Relaxed surfaces of Hf2NbC3 (P-3m1)

Miller indices refer to the conventional cell with roughly a = 3.2 Å, c = 8.0 Å. A slab's termination, or an adsorbate's site, needn't be the most stable one. Unless it was free, the lattice is the bulk crystal's, which may come from another functional.

A (10-12) slab (15 C, 10 Hf and 5 Nb atoms), relaxed in r2SCAN:
30
Lattice="3.2396 0 0 0 9.7263 0 0 0 24.222" pbc="T T F"
C 0 3.249 7.495
C 0 9.658 7.53
Hf 1.62 1.609 7.583
Hf 1.62 4.882 7.613
C 0 6.535 7.567
Nb 1.62 8.093 7.721
C 1.62 1.626 9.78
C 1.62 4.901 9.805
C 1.62 8.076 9.777
Hf 0 0.017 9.858
Hf 0 3.272 9.85
Nb 0 6.449 9.89
C 0 0.008 12.111
Hf 1.62 1.653 12.121
C 0 3.275 12.125
Nb 1.62 4.871 12.111
C 0 6.466 12.097
Hf 1.62 8.088 12.101
Nb 0 3.292 14.332
C 1.62 1.666 14.445
C 1.62 4.841 14.417
Hf 0 6.47 14.372
C 1.62 8.115 14.442
Hf 0 9.725 14.364
Nb 1.62 1.649 16.501
Hf 1.62 4.86 16.609
Hf 1.62 8.132 16.639
C 0 0.083 16.692
C 0 3.206 16.655
C 0 6.493 16.727
